Relaxed point defects in Cs3Sb2Cl9 (R3m)

Each is one defect in a periodic cell, named by the atoms that it adds and removes. Nearby atoms may have rearranged, and its site needn't be the most stable one. Unless it was free, the lattice is the bulk crystal's, which may come from another functional.

S in place of one Cl atom (Cl35Cs12SSb8, charge -1), relaxed in r2SCAN+rVV10:
56
Lattice="-7.4126 -4.2797 9.248 0 8.5593 9.248 -7.4126 4.2797 -9.248" pbc="T T T"
Cl -9.159 3.254 -6.195
Cl -5.641 3.275 -6.15
Cl -7.431 6.343 -6.11
Sb -11.094 2.123 -4.368
Sb -3.689 2.125 -4.36
Cs -7.359 4.407 -3.136
Cl -9.2 3.223 -0.079
Cl -5.627 3.237 -0.092
Cl -1.932 3.283 0.002
Cl -7.464 6.375 -0.042
Sb -7.418 4.277 1.299
Cl -5.438 5.41 3.048
Cl -9.175 -1.016 3.098
Cl -5.634 -1.02 3.106
Cl -7.403 2.027 3.108
Cs -3.684 2.148 3.066
Cs -11.203 2.188 3.086
Cl -12.923 5.407 3.132
Cl -9.359 5.393 3.101
Cl -11.097 8.436 3.062
Cl -3.677 8.414 3.062
Cs -7.406 8.556 3.066
S -1.713 5.272 3.165
Sb -7.392 4.269 4.889
Sb -0.12 4.349 4.882
Cl -3.658 0.011 6.123
Cs -11.202 6.302 6.112
Cs -3.704 6.412 6.093
Cl -11.071 -0.034 6.158
Cs -7.37 -0.03 6.212
Cl -9.204 3.182 6.167
Cl -5.555 3.188 6.183
Cl -2 3.227 6.187
Cl -7.412 6.427 6.177
Cl -9.241 9.606 6.174
Cl -5.565 9.623 6.18
Cl -12.727 3.062 6.25
Cl -5.517 -1.103 9.075
Cs -7.373 -4.156 9.232
Cs -3.798 2.035 9.234
Cs -11.147 2.152 9.19
Cl -12.96 5.403 9.204
Cl -9.328 5.385 9.157
Cl -5.507 5.366 9.162
Cl -1.899 5.364 9.175
Cl -11.108 8.487 9.175
Cl -3.703 8.495 9.163
Cs -7.412 8.553 9.237
Cl -7.517 2.164 9.251
Sb -11.123 6.415 10.549
Sb -3.694 6.405 10.533
Sb -7.517 0.056 10.651
Cs -7.406 4.257 12.314
Cl -7.506 2.261 15.435
Cl -5.543 5.297 15.372
Cl -9.25 5.351 15.431

S in place of one Cl atom (Cl35Cs12SSb8, charge +1), relaxed in r2SCAN+rVV10:
56
Lattice="-7.4126 -4.2797 9.248 0 8.5593 9.248 -7.4126 4.2797 -9.248" pbc="T T T"
Cl -7.337 6.464 -6.572
Cl -9.186 3.322 -6.104
Cl -5.656 3.326 -6.113
Sb -7.462 8.583 -4.395
Sb -11.114 2.132 -4.297
Sb -3.716 2.134 -4.33
Cs -7.398 4.259 -3.089
Cl -7.445 6.375 -0.07
Cs -3.805 6.477 -0.065
Cs -7.424 0.004 0.014
Cl -9.236 3.248 -0.01
Cl -5.636 3.247 -0.039
Sb -7.428 4.3 1.332
Cl -12.988 5.275 2.679
S -1.708 5.241 2.85
Cl -9.195 -1.018 3.085
Cl -5.637 -1.025 3.103
Cl -7.411 2.045 3.084
Cs -11.047 2.101 3.126
Cs -3.788 2.093 3.05
Cl -9.429 5.369 3.134
Cl -5.385 5.365 3.116
Cl -3.674 8.422 3.132
Cs -7.417 8.563 3.083
Cl -11.178 8.426 3.153
Sb -7.402 4.29 4.909
Cs -7.422 0.001 6.037
Cl -1.895 3.251 6.062
Cl -11.098 -0.003 6.216
Cl -3.721 0.002 6.244
Cl -12.943 3.195 6.165
Cl -9.23 3.204 6.213
Cl -5.56 3.204 6.202
Cs -11.093 6.415 6.157
Cl -7.414 6.433 6.191
Cs -3.783 6.468 6.175
Cl -9.251 9.618 6.215
Cl -5.575 9.633 6.211
Cl -9.168 -1.002 9.185
Cl -5.812 -0.917 9.209
Cl -7.453 2.017 9.184
Cs -3.649 2.194 9.184
Cl -12.95 5.402 9.162
Cl -9.335 5.394 9.198
Cl -5.521 5.379 9.226
Cl -1.91 5.376 9.168
Cl -11.133 8.523 9.229
Cl -3.72 8.504 9.234
Cs -0.018 8.473 9.177
Sb -7.533 0.065 10.589
Sb -11.146 6.429 10.568
Sb -3.705 6.411 10.591
Cs -7.432 4.371 12.292
Cl -7.477 2.158 15.294
Cl -9.264 5.351 15.459
Cl -5.564 5.357 15.504

S in place of one Cl atom (Cl35Cs12SSb8, atomic moments summing to 0.8 μB), loosely relaxed in r2SCAN+rVV10:
56
Lattice="-7.4126 -4.2797 9.248 0 8.5593 9.248 -7.4126 4.2797 -9.248" pbc="T T T"
Cl -7.404 6.383 -6.312
Cl -9.176 3.279 -6.153
Cl -5.646 3.284 -6.124
Sb -11.103 2.132 -4.334
Sb -3.699 2.128 -4.344
Cs -7.385 4.353 -3.144
Cl -5.644 3.251 -0.087
Cl -7.465 6.383 -0.06
Cs -3.787 6.464 -0.084
Cs -7.431 0.005 -0.002
Cl -9.24 3.247 -0.041
Sb -7.428 4.291 1.308
Cl -12.941 5.365 2.925
S -1.741 5.286 3.02
Cl -9.189 -1.015 3.085
Cl -5.639 -1.019 3.103
Cl -7.414 2.04 3.089
Cs -3.733 2.118 3.05
Cs -11.138 2.15 3.1
Cl -9.375 5.39 3.128
Cl -5.414 5.38 3.074
Cl -11.13 8.441 3.107
Cl -3.674 8.42 3.086
Cs -7.41 8.559 3.079
Sb -0.09 4.332 4.825
Sb -7.396 4.279 4.899
Cs -7.4 -0.012 6.113
Cl -1.921 3.242 6.112
Cs -11.169 6.358 6.105
Cs -3.735 6.435 6.127
Cl -11.09 -0.014 6.184
Cl -3.696 0.011 6.186
Cl -12.872 3.152 6.17
Cl -9.228 3.193 6.184
Cl -5.547 3.192 6.189
Cl -7.415 6.43 6.183
Cl -9.246 9.617 6.192
Cl -5.569 9.628 6.19
Cs -7.415 -4.255 9.225
Cl -9.273 -0.998 9.222
Cl -5.688 -0.997 9.2
Cl -7.489 2.105 9.22
Cs -3.732 2.124 9.224
Cl -12.969 5.409 9.182
Cl -9.347 5.39 9.156
Cl -5.525 5.377 9.188
Cl -1.913 5.374 9.161
Cl -11.138 8.513 9.2
Cl -3.72 8.506 9.191
Sb -7.548 0.076 10.617
Sb -11.139 6.423 10.551
Sb -3.707 6.413 10.553
Cs -7.414 4.315 12.297
Cl -7.477 2.19 15.353
Cl -9.247 5.345 15.441
Cl -5.556 5.337 15.442
